Relaxed structures: V4W3

Films of V4W3 were cut with (001) or (101) faces. Each has the bulk's composition, and bare surfaces. Indices refer to the conventional cell of the ordered crystal (I4/mmm). On the cubic axes of the simpler crystal in which V and W aren't told apart, (001) is of the type {100} and (101) is of the type {710}. The in-plane lattice was held at the bulk's, and all atoms relaxed.

The (001) surface of V4W3 (I4/mmm), 10.6 Å film, relaxed in r2SCAN:
7
Lattice="3.0695 0 0 0 3.0695 0 0 0 21.9899" pbc="T T F"
W 0 0 6.701
V 1.535 1.535 7.971
V 0 0 9.507
W 1.535 1.535 10.995
V 0 0 12.483
V 1.535 1.535 14.019
W 0 0 15.289

The (001) surface of V4W3 (I4/mmm), 10.6 Å film, relaxed in PBEsol:
7
Lattice="3.0487 0 0 0 3.0487 0 0 0 21.9899" pbc="T T F"
W 0 0 6.698
V 1.524 1.524 7.989
V 0 0 9.508
W 1.524 1.524 10.995
V 0 0 12.482
V 1.524 1.524 14.001
W 0 0 15.292

The (101) surface of V4W3 (I4/mmm), 9.1 Å film, relaxed in r2SCAN:
21
Lattice="10.8711 -0.0033 0 -0.4324 3.0389 0 0 0 21.6231" pbc="T T F"
V 9.393 1.337 6.7
W 6.77 0.963 7.013
V 3.329 0.474 7.5
W 0.42 0.06 7.76
V 8.034 2.693 8.345
W 4.943 2.254 8.536
V 1.927 1.824 8.989
V 9.848 1.401 9.604
W 6.879 0.979 9.968
V 3.838 0.546 10.263
W 0.863 0.123 10.812
V 8.326 2.735 11.36
W 5.286 2.302 11.655
V 2.317 1.88 12.019
V 10.238 1.457 12.634
W 7.222 1.028 13.087
V 4.131 0.588 13.278
W 1.306 0.186 13.863
V 8.836 2.808 14.123
W 5.395 2.318 14.61
V 2.772 1.945 14.923

The (101) surface of V4W3 (I4/mmm), 9.1 Å film, relaxed in PBEsol:
21
Lattice="10.82 0 0 -0.4295 3.0183 0 0 0 21.6231" pbc="T T F"
V 9.321 1.326 6.739
W 6.716 0.956 7.027
V 3.301 0.47 7.516
W 0.418 0.059 7.783
V 7.992 2.677 8.37
W 4.906 2.238 8.549
V 1.915 1.812 9.008
V 9.795 1.394 9.605
W 6.847 0.974 9.97
V 3.815 0.543 10.266
W 0.859 0.122 10.812
V 8.294 2.72 11.357
W 5.261 2.288 11.653
V 2.313 1.869 12.018
V 10.193 1.45 12.616
W 7.203 1.025 13.074
V 4.117 0.586 13.253
W 1.3 0.185 13.84
V 8.807 2.793 14.107
W 5.393 2.307 14.596
V 2.788 1.936 14.884
